Relaxed structures: I4/mmm In(001) on Cmcm VB(010)

4 cells of In(001) on 5 of VB(010), with [010] along [10-2]; the film is strained by +2.5% and −0.1% in the plane and −2.3% along its normal. The learned potential PET-MAD placed the film on the substrate, for up to three pairs of terminations. DFT then relaxed up to 6 Å on each side of the interface, with the rest of the substrate held and the rest of the film rigid, and the same atoms of each slab alone.

The interface (B30In20V30), relaxed in r2SCAN+rVV10:
80
Lattice="-5.9104 3.0308 0 -2.9552 -6.0616 0 0 0 35.84" pbc="T T F"
V -6.65 -3.031 7.07
V -3.695 -3.031 7.07
V -6.65 0 7.07
V -3.695 0 7.07
V -0.74 0 7.07
B -5.172 -4.549 7.637
B -8.127 -1.519 7.637
B -5.172 -1.519 7.637
B -2.217 -1.519 7.637
B -5.172 1.512 7.637
B -3.695 -4.546 8.643
B -6.65 -1.515 8.643
B -3.695 -1.515 8.643
B -0.74 -1.515 8.643
B -3.695 1.516 8.643
V -8.126 -3.031 9.325
V -5.171 -3.031 9.325
V -2.216 -3.031 9.325
V -5.171 0 9.325
V -2.216 0 9.325
V -3.694 -4.546 10.963
V -6.649 -1.515 10.963
V -3.694 -1.515 10.963
V -0.739 -1.515 10.963
V -3.694 1.516 10.963
B -8.127 -3.031 11.629
B -5.172 -3.031 11.629
B -2.216 -3.031 11.629
B -5.172 0 11.629
B -2.216 0 11.629
B -6.649 -3.031 12.635
B -3.694 -3.031 12.635
B -6.649 0 12.635
B -3.694 0 12.635
B -0.739 0 12.635
V -5.172 -4.545 13.307
V -2.216 -4.546 13.307
V -5.172 -1.515 13.307
V -2.215 -1.516 13.307
V -5.171 1.516 13.305
V -6.647 -3.032 14.959
V -3.694 -3.03 14.966
V -6.65 0.002 14.958
V -3.694 0 14.963
V -0.736 0 14.963
B -8.122 -1.514 15.648
B -5.174 -1.513 15.645
B -5.171 -4.547 15.651
B -2.214 -1.516 15.651
B -5.17 1.516 15.653
B -3.694 -4.543 16.6
B -6.648 -1.515 16.628
B -3.69 -1.516 16.598
B -0.737 -1.507 16.597
B -3.694 1.507 16.596
V -8.107 -3.023 17.304
V -5.186 -3.022 17.301
V -2.196 -3.036 17.317
V -5.192 -0.005 17.304
V -2.213 -0.001 17.307
In -3.836 -1.472 19.236
In -3.658 1.653 19.23
In -3.555 -4.573 19.253
In -6.664 1.401 19.262
In -1.939 -3.246 21.614
In -4.932 -1.576 21.947
In -0.574 -0.091 21.968
In -3.484 1.513 22.09
In -4.213 -3.866 24.203
In -7.169 -2.351 24.203
In -2.736 -0.835 24.203
In -5.691 0.68 24.203
In -1.999 -3.115 26.505
In -4.954 -1.6 26.505
In -0.521 -0.084 26.505
In -3.476 1.431 26.505
In -4.215 -3.87 28.83
In -7.17 -2.354 28.83
In -2.737 -0.839 28.83
In -5.693 0.677 28.83

The strained slab of I4/mmm In(001) alone (In20), relaxed in r2SCAN+rVV10:
20
Lattice="-5.9104 3.0308 0 -2.9552 -6.0616 0 0 0 22.4" pbc="T T F"
In -4.178 -3.817 6.436
In -7.133 -2.302 6.436
In -2.7 -0.786 6.436
In -5.656 0.729 6.436
In -1.961 -3.058 8.797
In -4.916 -1.543 8.797
In -0.483 -0.027 8.797
In -3.438 1.488 8.797
In -4.176 -3.82 11.2
In -7.131 -2.304 11.2
In -2.698 -0.789 11.2
In -5.653 0.727 11.2
In -1.961 -3.069 13.502
In -4.916 -1.553 13.502
In -0.483 -0.038 13.502
In -3.438 1.478 13.502
In -4.177 -3.823 15.826
In -7.133 -2.308 15.826
In -2.7 -0.792 15.826
In -5.655 0.723 15.826

The interface (B30In20V30), relaxed in r2SCAN+rVV10:
80
Lattice="-5.9104 3.0308 0 -2.9552 -6.0616 0 0 0 35.84" pbc="T T F"
B -6.646 -3.033 6.989
B -3.691 -3.033 6.989
B -6.646 -0.002 6.989
B -3.691 -0.002 6.989
B -0.735 -0.002 6.989
V -5.17 -4.546 7.339
V -8.125 -1.515 7.339
V -5.17 -1.515 7.339
V -2.214 -1.515 7.339
V -5.17 1.515 7.339
V -6.649 -3.032 9.096
V -3.693 -3.032 9.096
V -6.649 -0.001 9.096
V -3.693 -0.001 9.096
V -0.738 -0.001 9.096
B -5.171 -4.548 9.718
B -8.127 -1.517 9.718
B -5.171 -1.517 9.718
B -2.216 -1.517 9.718
B -5.171 1.514 9.718
B -3.694 -4.547 10.748
B -6.649 -1.516 10.748
B -3.694 -1.516 10.748
B -0.739 -1.516 10.748
B -3.694 1.515 10.748
V -8.126 -3.031 11.421
V -5.171 -3.031 11.421
V -2.216 -3.031 11.421
V -5.171 0 11.421
V -2.216 0 11.421
V -3.692 -4.545 13.053
V -6.649 -1.516 13.055
V -3.695 -1.516 13.053
V -6.648 1.513 13.053
V -3.695 1.518 13.053
B -8.125 -3.031 13.73
B -5.172 -3.027 13.729
B -2.216 -3.034 13.729
B -5.173 0.001 13.73
B -2.216 0 13.717
B -6.649 -3.029 14.771
B -3.694 -3.031 14.769
B -6.649 -0.002 14.771
B -3.696 0.001 14.757
B -0.737 0 14.757
V -5.173 -4.55 15.384
V -2.218 -4.548 15.412
V -5.169 -1.513 15.411
V -2.215 -1.511 15.382
V -5.172 1.515 15.412
V -6.641 -3.037 17.106
V -3.694 -3.03 17.108
V -6.658 0.007 17.105
V -3.688 -0.001 17.063
V -0.744 0.002 17.064
B -5.167 -4.596 17.529
B -2.222 -1.465 17.524
B -2.214 -4.535 17.599
B -5.173 -1.526 17.595
B -5.171 1.516 17.609
In -5.134 -3.417 19.57
In -8.097 -2.93 19.624
In -2.243 -2.639 19.56
In -5.209 -0.101 19.613
In -1.032 -0.895 21.84
In -3.571 1.034 21.871
In -2.381 -4.033 22.117
In -5.125 -1.947 22.113
In -4.492 -4.508 24.3
In -7.447 -2.993 24.3
In -3.015 -1.478 24.3
In -5.97 0.038 24.3
In -2.277 -3.757 26.602
In -5.233 -2.242 26.602
In -0.8 -0.727 26.602
In -3.755 0.789 26.602
In -4.494 -4.512 28.927
In -7.449 -2.996 28.927
In -3.016 -1.481 28.927
In -5.972 0.034 28.927
